Relaxed point defects in BeS (F-43m)

Each is one defect in a periodic cell, named by the atoms that it adds and removes. Nearby atoms may have rearranged, and its site needn't be the most stable one. Unless it was free, the lattice is the bulk crystal's, which may come from another functional.

C in place of one S atom (Be27CS26, atomic moments summing to 1.1 μB), loosely relaxed in r2SCAN:
54
Lattice="-7.3036 0 7.3036 0 7.3036 7.3036 -7.3036 7.3036 0" pbc="T T T"
Be -4.867 2.431 2.438
Be -2.433 4.871 2.445
Be -7.293 4.86 2.456
Be -9.73 7.318 2.453
S -6.076 6.096 3.62
S -8.495 8.537 3.615
S -3.651 3.65 3.65
Be -7.3 7.307 4.844
Be -7.3 2.434 4.889
Be -2.428 2.442 4.869
Be -9.735 4.87 4.871
Be -4.861 4.874 4.869
Be -0.002 4.868 4.869
Be -12.17 7.306 4.889
Be -2.434 7.3 4.868
S -6.085 3.637 6.111
S -8.518 6.097 6.068
S -3.649 6.091 6.083
S -10.984 8.529 6.117
S -6.084 8.521 6.067
S -8.516 10.956 6.084
Be -9.731 2.443 7.305
Be -12.158 4.858 7.3
Be -7.313 4.881 7.303
Be -2.431 4.872 7.289
Be -9.74 7.298 7.305
Be -4.872 7.315 7.308
Be -7.295 9.73 7.308
Be -14.53 7.341 7.401
Be -12.234 9.709 7.394
S -8.523 3.666 8.504
S -10.95 6.075 8.502
S -6.086 6.094 8.514
S -8.519 8.519 8.514
S -3.647 8.525 8.514
S -10.971 10.945 8.537
S -6.081 10.951 8.513
S -8.498 13.403 8.539
C -13.394 8.521 8.681
Be -7.215 2.389 9.564
Be -12.261 7.35 9.56
Be -7.298 7.311 9.743
Be -9.741 9.726 9.756
Be -12.178 12.184 9.759
S -10.979 8.508 10.916
S -13.395 10.949 10.923
S -8.515 6.092 10.953
S -6.082 8.523 10.959
S -8.518 10.945 10.956
S -10.953 13.402 10.956
Be -12.174 9.736 12.147
S -8.485 8.515 13.422
S -10.953 10.946 13.369
S -13.387 13.408 13.415

C in place of one S atom (Be27CS26, charge +2), loosely relaxed in r2SCAN:
54
Lattice="-7.3036 0 7.3036 0 7.3036 7.3036 -7.3036 7.3036 0" pbc="T T T"
Be -9.763 7.293 2.472
Be -2.554 4.99 2.649
Be -4.644 7.062 2.674
Be -7.145 9.611 2.812
S -3.61 3.597 3.636
S -6.098 6.082 3.643
S -8.525 8.44 3.772
Be -4.834 4.858 4.827
Be -2.468 7.264 4.799
Be -4.896 0.005 4.891
Be -9.688 9.74 4.925
Be -4.869 9.74 4.932
Be -7.283 7.26 4.963
Be -7.283 12.239 4.99
S -6.045 3.615 5.99
S -8.51 6.003 6.144
S -3.656 6.073 6.052
S -10.932 8.492 6.116
S -6.079 8.507 6.113
S -8.507 10.976 6.119
Be -4.58 2.695 7.047
Be -2.51 9.611 7.136
Be -7.126 4.894 7.195
Be -2.403 4.929 7.303
Be -4.86 7.282 7.305
Be -7.29 9.744 7.327
Be -4.912 12.186 7.318
Be -7.42 0.297 7.364
Be -9.679 7.3 7.35
S -8.23 3.078 8.331
C -7.17 1.717 8.509
S -10.913 6.049 8.534
S -6.083 6.044 8.525
S -8.502 8.518 8.527
S -3.65 8.502 8.507
S -10.953 10.976 8.534
S -6.087 10.968 8.523
S -8.525 13.469 8.53
Be -7.289 7.299 9.724
Be -9.715 9.734 9.718
Be -4.872 9.722 9.699
Be -7.321 12.187 9.701
Be -12.17 12.181 9.777
S -8.484 6.053 10.939
S -11 8.547 10.908
S -6.069 8.508 10.919
S -8.531 10.976 10.917
S -10.971 13.394 10.985
S -13.356 11.008 11.057
Be -7.329 9.711 12.072
Be -9.747 12.155 12.17
S -8.6 8.498 13.203
S -10.965 10.98 13.404
S -13.414 13.531 13.511

C in place of one S atom (Be27CS26, charge +4), loosely relaxed in r2SCAN:
54
Lattice="-7.3036 0 7.3036 0 7.3036 7.3036 -7.3036 7.3036 0" pbc="T T T"
Be -4.911 4.879 0.074
Be -7.275 4.857 2.452
Be -9.77 7.294 2.48
Be -2.646 5.114 2.705
Be -4.582 7.102 2.757
Be -7.379 9.785 2.916
S -3.583 3.619 3.628
S -6.081 6.136 3.647
S -8.533 8.44 3.754
Be -7.181 2.589 4.69
Be -4.777 4.928 4.811
Be -4.878 0.022 4.885
Be -9.744 4.906 4.88
Be -2.413 7.181 4.861
Be -9.705 9.73 4.943
Be -7.267 7.3 4.973
Be -4.863 9.731 4.979
Be -7.297 12.149 4.972
S -5.997 3.708 5.982
S -8.521 6.066 6.132
S -3.609 6.083 6.11
S -10.949 8.495 6.119
S -6.068 8.515 6.138
S -8.507 10.939 6.129
Be -4.552 2.723 7.031
Be -7.056 5.067 7.089
Be -2.698 9.743 7.247
Be -4.861 7.296 7.324
Be -9.725 12.138 7.33
C -7.705 1.375 7.433
Be -9.679 7.342 7.364
Be -7.284 9.736 7.353
Be -7.231 14.346 7.483
S -7.968 2.81 8.279
S -6.085 6.057 8.547
S -8.496 8.527 8.55
S -3.663 8.512 8.541
S -10.946 6.12 8.552
S -10.97 10.934 8.569
S -6.083 10.965 8.553
S -8.563 13.348 8.588
Be -7.29 7.325 9.734
Be -9.691 9.731 9.743
Be -4.876 9.744 9.733
Be -12.166 12.181 9.768
S -8.536 11.006 10.946
S -8.456 6.048 10.962
S -6.073 8.522 10.951
S -10.895 8.551 11.032
S -13.342 10.96 11.037
S -10.979 13.403 10.979
S -8.632 8.737 13.262
S -10.995 11.057 13.428
S -13.387 13.42 13.44

C in place of one S atom (Be27CS26, charge +1, atomic moments summing to 0.6 μB), loosely relaxed in r2SCAN:
54
Lattice="-7.3036 0 7.3036 0 7.3036 7.3036 -7.3036 7.3036 0" pbc="T T T"
Be -9.719 7.306 2.469
Be -2.581 5.012 2.663
Be -4.675 7.099 2.68
Be -7.113 9.588 2.693
S -3.614 3.603 3.638
S -6.107 6.097 3.648
S -8.522 8.491 3.752
Be -4.833 4.861 4.839
Be -2.447 7.263 4.828
Be -9.741 4.871 4.87
Be -12.172 7.306 4.883
Be -7.31 7.287 4.954
Be -9.743 9.722 4.967
Be -4.86 9.747 4.952
Be -7.292 12.194 4.973
S -6.063 3.659 5.94
S -8.527 6.038 6.136
S -3.65 6.076 6.064
S -6.079 8.511 6.124
S -8.531 10.966 6.134
S -11.033 8.519 6.167
Be -7.198 4.822 7.221
Be -7.272 0.313 7.303
Be -5.126 2.408 7.326
Be -2.447 4.891 7.333
Be -9.73 7.322 7.323
Be -4.856 7.284 7.321
Be -7.304 9.74 7.332
Be -4.896 12.171 7.317
C -6.739 1.832 8.347
S -8.047 3.134 8.29
S -6.084 6.046 8.511
S -10.939 6.067 8.547
S -8.528 8.519 8.525
S -3.62 8.512 8.509
S -11.046 10.925 8.511
S -6.085 10.965 8.524
S -8.486 13.49 8.503
Be -7.286 7.296 9.704
Be -4.863 9.719 9.702
Be -9.766 9.759 9.698
Be -7.328 12.204 9.694
Be -12.168 12.166 9.776
S -8.482 6.05 10.939
S -10.982 8.542 10.94
S -6.072 8.506 10.91
S -8.551 10.987 10.893
S -10.954 13.397 10.966
S -13.355 10.985 11.064
Be -7.324 9.75 12.06
S -8.556 8.499 13.218
S -10.92 10.964 13.432
S -13.393 13.481 13.464
Be -9.709 9.627 14.511

C in place of one S atom (Be27CS26, charge +3, atomic moments summing to 0.5 μB), relaxed in r2SCAN:
54
Lattice="-7.3036 0 7.3036 0 7.3036 7.3036 -7.3036 7.3036 0" pbc="T T T"
Be -4.913 4.882 0.06
Be -7.275 7.166 0.191
Be -7.29 4.857 2.432
Be -2.637 5.112 2.717
Be -4.58 7.104 2.757
Be -7.47 9.887 2.873
S -3.579 3.613 3.626
S -6.077 6.128 3.635
S -8.513 8.442 3.722
Be -7.234 2.536 4.705
Be -4.786 4.915 4.817
Be -4.883 0.01 4.88
Be -9.736 4.894 4.881
Be -2.395 7.222 4.924
Be -9.696 9.713 4.929
Be -7.266 7.278 4.971
Be -4.865 9.73 4.978
Be -7.29 12.17 4.991
S -5.986 3.684 5.947
S -8.491 6.025 6.137
S -3.614 6.073 6.108
S -10.933 8.476 6.104
S -6.069 8.505 6.134
S -8.509 10.933 6.127
Be -4.6 2.672 7.024
Be -7.151 4.837 7.218
Be -9.66 7.309 7.344
Be -4.87 7.275 7.331
Be -7.283 9.725 7.349
Be -2.625 9.747 7.276
Be -9.732 12.132 7.335
C -7.551 1.539 7.472
S -8.044 3.048 8.266
S -6.09 6.036 8.53
S -8.499 8.514 8.545
S -3.648 8.5 8.526
S -6.078 10.958 8.542
S -10.937 6.113 8.555
S -10.992 10.911 8.553
S -8.554 13.349 8.568
Be -7.275 7.305 9.726
Be -9.697 9.731 9.74
Be -4.864 9.728 9.72
Be -12.179 12.179 9.766
Be -9.76 14.586 9.765
S -6.066 8.514 10.932
S -8.531 11.006 10.921
S -8.462 6.066 10.985
S -10.892 8.547 11.039
S -13.358 10.964 11.044
S -10.976 13.392 10.975
S -8.566 8.753 13.278
S -10.989 11.04 13.429
S -13.406 13.453 13.466

C in place of one S atom (Be64CS63, charge -2), relaxed in r2SCAN:
128
Lattice="-9.7381 0 9.7381 0 9.7381 9.7381 -9.7381 9.7381 0" pbc="T T T"
Be -4.858 2.428 2.428
Be -9.745 7.337 2.44
Be -12.138 9.73 2.441
S -3.647 3.65 3.646
S -6.091 6.094 3.646
S -8.525 8.545 3.627
S -10.934 10.954 3.629
Be -7.331 7.331 4.84
Be -9.745 9.73 4.833
Be -12.146 12.146 4.841
Be -7.308 2.428 4.879
Be -9.746 4.873 4.874
Be -4.873 4.865 4.863
Be -14.601 9.729 4.874
S -6.09 3.65 6.09
S -8.52 6.088 6.083
S -3.652 6.089 6.085
S -10.958 8.519 6.085
S -6.091 8.527 6.078
S -13.39 10.958 6.084
S -8.522 10.956 6.075
S -10.952 13.388 6.079
Be -9.743 2.439 7.34
Be -7.331 4.842 7.329
Be -9.745 7.295 7.296
Be -4.874 7.308 7.306
Be -17.034 9.73 7.339
Be -12.179 9.729 7.296
Be -7.309 9.742 7.292
Be -14.634 12.146 7.329
Be -9.733 12.166 7.292
Be -12.168 14.603 7.306
S -8.522 3.631 8.541
S -10.957 6.087 8.517
S -6.09 6.082 8.522
S -13.389 8.519 8.516
S -8.524 8.519 8.517
S -3.646 8.526 8.523
S -15.846 10.955 8.541
S -10.958 10.954 8.517
S -6.084 10.959 8.517
S -13.396 13.388 8.522
S -8.519 13.393 8.517
S -10.951 15.832 8.523
Be -12.136 2.439 9.731
Be -9.744 4.831 9.731
Be -14.601 4.874 9.729
Be -17.035 7.337 9.73
Be -12.178 7.295 9.729
Be -7.309 7.292 9.742
Be -14.642 9.73 9.729
Be -9.741 9.734 9.734
Be -4.858 9.742 9.742
Be -12.183 12.166 9.742
Be -7.3 12.174 9.734
Be -9.733 14.617 9.742
Be -14.634 14.58 9.762
Be -12.145 17.068 9.763
Be -19.237 9.975 9.979
Be -17.276 11.933 9.976
S -15.848 8.545 10.95
S -10.933 3.631 10.952
S -13.39 6.088 10.954
S -8.521 6.078 10.954
S -10.958 8.519 10.951
S -6.084 8.52 10.956
C -18.26 10.962 10.952
S -13.4 10.957 10.953
S -8.521 10.956 10.954
S -3.643 10.956 10.954
S -15.846 13.37 10.955
S -10.958 13.393 10.956
S -6.084 13.394 10.951
S -13.39 15.825 10.952
S -8.521 15.835 10.953
S -10.934 18.282 10.957
Be -17.282 9.977 11.931
Be -19.24 11.933 11.937
Be -12.146 4.841 12.144
Be -14.635 7.33 12.143
Be -9.733 7.292 12.166
Be -12.184 9.742 12.166
Be -7.3 9.734 12.175
Be -14.642 12.178 12.177
Be -9.741 12.174 12.175
Be -17.035 14.57 12.178
Be -12.179 14.612 12.178
Be -7.309 14.617 12.166
Be -14.601 17.033 12.178
S -10.952 6.082 13.384
S -13.397 8.526 13.384
S -8.519 8.52 13.391
S -15.848 10.96 13.365
S -10.958 10.959 13.391
S -6.084 10.954 13.391
S -18.258 13.369 13.366
S -13.389 13.393 13.39
S -8.523 13.393 13.391
S -15.822 15.826 13.39
S -10.958 15.824 13.39
S -13.391 18.257 13.391
Be -12.168 7.308 14.601
Be -9.732 9.743 14.617
Be -14.635 9.765 14.578
Be -17.036 12.178 14.57
Be -12.179 12.179 14.613
Be -19.45 14.579 14.579
Be -14.607 14.606 14.606
Be -17.034 17.034 14.612
Be -12.173 17.039 14.606
S -10.951 8.526 15.829
S -13.39 10.955 15.822
S -8.52 10.956 15.833
S -15.823 13.393 15.823
S -10.957 13.392 15.823
S -18.261 15.825 15.822
S -13.39 15.825 15.823
S -15.822 18.258 15.822
Be -14.6 12.179 17.034
Be -17.034 14.612 17.034
Be -12.172 14.605 17.04
Be -14.607 17.039 17.04
Be -12.145 9.765 17.067
Be -19.449 17.068 17.068
S -10.933 10.959 18.28
S -13.39 13.392 18.255
S -15.823 15.824 18.255
S -18.256 18.282 18.28

C in place of one S atom (Be64CS63, charge -1, atomic moments summing to 0.6 μB), loosely relaxed in r2SCAN:
128
Lattice="-9.7381 0 9.7381 0 9.7381 9.7381 -9.7381 9.7381 0" pbc="T T T"
Be -7.602 9.852 2.307
Be -4.849 2.429 2.428
Be -12.113 9.743 2.43
S -3.638 3.651 3.648
S -10.892 10.968 3.615
S -6.089 6.085 3.653
S -8.547 8.512 3.656
Be -12.137 12.158 4.842
Be -4.866 4.863 4.866
Be -7.314 7.31 4.86
Be -14.59 9.738 4.862
Be -9.752 9.736 4.86
S -6.091 3.653 6.088
S -8.524 6.085 6.086
S -3.652 6.086 6.087
S -10.965 8.525 6.092
S -6.089 8.52 6.086
S -13.392 10.966 6.086
S -8.52 10.956 6.086
S -10.952 13.391 6.085
Be -7.315 4.857 7.315
Be -9.745 7.305 7.301
Be -4.866 7.305 7.308
Be -17.027 9.734 7.304
Be -12.189 9.738 7.305
Be -7.304 9.74 7.302
Be -14.645 12.159 7.332
Be -9.737 12.167 7.302
Be -12.177 14.602 7.307
S -8.557 3.656 8.516
S -10.967 6.099 8.517
S -6.091 6.086 8.521
S -13.412 8.532 8.526
S -8.522 8.525 8.52
S -3.638 8.523 8.523
S -10.964 10.959 8.522
S -6.078 10.954 8.522
S -13.406 13.388 8.524
S -8.52 13.389 8.521
S -10.953 15.825 8.52
S -15.893 10.964 8.556
Be -12.113 2.43 9.742
Be -14.59 4.862 9.735
Be -9.759 4.871 9.736
Be -17.024 7.303 9.736
Be -12.189 7.308 9.735
Be -7.306 7.303 9.741
Be -14.666 9.738 9.745
Be -9.745 9.738 9.736
Be -4.848 9.743 9.743
Be -12.193 12.165 9.744
Be -7.297 12.17 9.736
Be -9.736 14.606 9.741
Be -14.645 14.579 9.752
Be -12.136 17.067 9.752
Be -7.623 2.32 9.861
Be -19.17 9.863 9.853
S -15.891 13.358 10.944
S -13.39 15.825 10.944
S -10.894 18.29 10.944
S -10.897 3.629 10.963
S -13.39 6.087 10.961
S -8.523 6.093 10.954
S -15.88 8.545 10.966
S -10.965 8.526 10.954
S -6.078 8.526 10.951
C -18.263 10.932 10.982
S -13.418 10.956 10.956
S -8.521 10.956 10.952
S -3.625 10.957 10.954
S -10.964 13.387 10.95
S -6.078 13.387 10.954
S -8.52 15.82 10.954
Be -19.155 12.065 12.031
Be -12.139 4.845 12.157
Be -14.639 7.324 12.158
Be -9.739 7.304 12.169
Be -12.193 9.741 12.168
Be -7.297 9.737 12.169
Be -14.667 12.163 12.171
Be -9.745 12.17 12.17
Be -17.026 14.607 12.176
Be -12.191 14.602 12.169
Be -7.303 14.604 12.169
Be -14.589 17.044 12.169
Be -9.751 17.043 12.174
S -10.953 6.087 13.39
S -13.404 8.523 13.388
S -8.52 8.525 13.385
S -15.879 10.941 13.363
S -10.964 10.954 13.384
S -6.079 10.958 13.384
S -18.229 13.399 13.393
S -13.411 13.382 13.377
S -8.523 13.388 13.385
S -15.814 15.838 13.386
S -10.965 15.815 13.384
S -13.37 18.269 13.378
Be -12.175 7.306 14.603
Be -9.739 9.739 14.605
Be -14.639 9.752 14.585
Be -17.024 12.171 14.601
Be -12.19 12.17 14.6
Be -7.305 12.168 14.605
Be -19.465 14.598 14.597
Be -14.608 14.604 14.603
Be -9.745 14.605 14.604
Be -17.036 17.041 14.605
Be -12.171 17.042 14.602
S -10.953 8.52 15.824
S -13.388 10.946 15.824
S -8.522 10.956 15.816
S -15.814 13.389 15.832
S -10.967 13.389 15.81
S -18.257 15.826 15.824
S -13.391 15.826 15.818
S -15.814 18.262 15.811
Be -14.59 12.17 17.043
Be -9.758 12.171 17.04
Be -17.035 14.604 17.04
Be -12.174 14.606 17.038
Be -14.606 17.041 17.039
Be -12.138 9.751 17.066
Be -19.466 17.051 17.052
S -10.898 10.946 18.284
S -13.368 13.382 18.264
S -15.814 15.815 18.257
S -18.229 18.255 18.253
